Relaxed structures: R-3m PtCoO2(0001) on Fm-3m Cu(111)

7 cells of PtCoO2(0001) on 9 of Cu(111), with [5-4-10] along [10-1]; the film is strained by +1.7% and +1.7% in the plane and −0.4% along its normal. The learned potential PET-MAD placed the film on the substrate, for up to three pairs of terminations. DFT then relaxed up to 6 Å on each side of the interface, with the rest of the substrate held and the rest of the film rigid, and the same atoms of each slab alone.

The interface (14 Co, 54 Cu, 28 O and 14 Pt atoms), relaxed in r2SCAN+rVV10:
110
Lattice="7.5718 0 0 -3.7859 6.5574 0 0 0 35.84" pbc="T T F"
Cu 1.262 0.724 6.85
Cu 3.786 0.724 6.85
Cu 6.31 0.724 6.85
Cu 0.001 2.909 6.85
Cu 2.524 2.909 6.85
Cu 5.048 2.909 6.85
Cu -1.261 5.095 6.85
Cu 1.262 5.095 6.85
Cu 3.786 5.095 6.85
Cu 0 1.452 8.877
Cu 2.524 1.452 8.877
Cu 5.048 1.452 8.877
Cu -1.262 3.638 8.877
Cu 1.262 3.638 8.877
Cu 3.786 3.638 8.877
Cu -2.524 5.824 8.877
Cu 0 5.824 8.877
Cu 2.524 5.824 8.877
Cu 0.005 0.002 10.91
Cu 2.529 0.002 10.91
Cu 5.053 0.002 10.91
Cu -1.257 2.188 10.91
Cu 1.267 2.188 10.91
Cu 3.791 2.188 10.91
Cu -2.519 4.374 10.91
Cu 0.005 4.374 10.91
Cu 2.529 4.374 10.91
Cu 1.263 0.742 12.956
Cu 3.789 0.724 12.98
Cu 6.313 0.739 12.982
Cu 0.02 2.917 12.957
Cu 2.525 2.906 12.956
Cu 5.053 2.909 12.951
Cu -1.246 5.105 12.951
Cu 1.277 5.102 12.983
Cu 3.787 5.109 12.952
Cu 2.508 1.448 15.041
Cu 0.001 1.488 15.042
Cu 5.015 1.46 15.04
Cu -1.242 3.627 14.956
Cu 1.289 3.641 15.043
Cu 3.761 3.645 14.956
Cu 0.024 5.805 15.04
Cu -2.51 5.859 14.956
Cu 2.543 5.87 15.041
Cu -2.522 4.379 16.853
Cu 0.116 0.042 17.075
Cu 6.204 2.165 17.078
Cu 3.705 2.273 17.072
Cu -0.024 4.267 17.076
Cu 2.556 4.492 17.076
Cu -1.177 6.483 17.076
Cu 5.054 0.009 17.151
Cu 1.265 2.195 17.154
Pt 1.68 0.649 19.245
Pt 4.653 1.57 19.244
Pt -0.285 2.623 19.247
Pt 2.412 3.329 19.244
Pt -2.514 4.387 19.239
Pt 0.122 5.444 19.244
Pt 2.824 6.139 19.246
O 1.797 0.633 21.348
O 4.523 1.572 21.344
O -0.351 2.521 21.347
O 2.359 3.437 21.347
O 0.182 5.326 21.344
O 2.888 6.247 21.344
O -2.517 4.382 21.362
Co 3.431 0.324 22.283
Co 6.137 1.26 22.282
Co 1.269 2.197 22.289
Co 3.975 3.133 22.289
Co -0.896 4.073 22.29
Co 1.809 5.005 22.282
Co -3.06 5.941 22.289
O 5.054 0.011 23.234
O 0.184 0.949 23.236
O 2.891 1.882 23.236
O 5.599 2.82 23.238
O 0.73 3.76 23.237
O 3.429 4.692 23.238
O -1.437 5.635 23.238
Pt 5.057 0.01 25.237
Pt 0.189 0.947 25.237
Pt 2.894 1.884 25.237
Pt 5.598 2.821 25.237
Pt 0.73 3.757 25.237
Pt 3.435 4.694 25.237
Pt -1.433 5.631 25.237
O 5.062 0.01 27.206
O 0.195 0.947 27.206
O 2.899 1.883 27.206
O 5.603 2.82 27.206
O 0.735 3.757 27.206
O 3.44 4.694 27.206
O -1.428 5.63 27.206
Co 1.816 0.634 28.184
Co 4.52 1.571 28.184
Co -0.347 2.508 28.184
Co 2.357 3.445 28.184
Co -2.51 4.382 28.184
Co 0.194 5.318 28.184
Co 2.898 6.255 28.184
O 3.439 0.322 29.037
O 6.143 1.258 29.037
O 1.276 2.195 29.037
O 3.98 3.132 29.037
O -0.888 4.069 29.037
O 1.816 5.006 29.037
O -3.051 5.942 29.037

The strained slab of R-3m PtCoO2(0001) alone (14 Co, 28 O and 14 Pt atoms), relaxed in r2SCAN+rVV10:
56
Lattice="7.5718 0 0 -3.7859 6.5574 0 0 0 23.04" pbc="T T F"
Pt 1.812 0.641 6.672
Pt 4.516 1.577 6.671
Pt -0.351 2.514 6.671
Pt 2.353 3.451 6.671
Pt -2.515 4.388 6.671
Pt 0.189 5.325 6.671
Pt 2.893 6.261 6.671
O 1.811 0.636 8.697
O 4.515 1.573 8.697
O -0.353 2.509 8.697
O 2.352 3.446 8.697
O -2.516 4.383 8.697
O 0.188 5.32 8.697
O 2.892 6.256 8.697
Co 3.433 0.323 9.642
Co 6.137 1.26 9.642
Co 1.27 2.197 9.642
Co 3.974 3.133 9.642
Co -0.893 4.071 9.642
Co 1.811 5.007 9.642
Co -3.057 5.944 9.642
O 5.056 0.011 10.595
O 0.189 0.948 10.595
O 2.892 1.884 10.595
O 5.597 2.822 10.595
O 0.729 3.758 10.595
O 3.433 4.695 10.595
O -1.434 5.632 10.595
Pt 5.058 0.011 12.596
Pt 0.19 0.948 12.596
Pt 2.894 1.885 12.596
Pt 5.599 2.821 12.596
Pt 0.731 3.758 12.596
Pt 3.435 4.695 12.596
Pt -1.432 5.632 12.596
O 5.063 0.011 14.565
O 0.195 0.948 14.565
O 2.9 1.884 14.565
O 5.604 2.821 14.565
O 0.736 3.758 14.565
O 3.44 4.694 14.565
O -1.427 5.631 14.565
Co 1.817 0.635 15.543
Co 4.521 1.572 15.543
Co -0.347 2.509 15.543
Co 2.358 3.446 15.543
Co -2.51 4.382 15.543
Co 0.194 5.319 15.543
Co 2.899 6.256 15.543
O 3.44 0.323 16.396
O 6.144 1.259 16.396
O 1.276 2.196 16.396
O 3.98 3.133 16.396
O -0.887 4.07 16.396
O 1.817 5.006 16.396
O -3.05 5.943 16.396
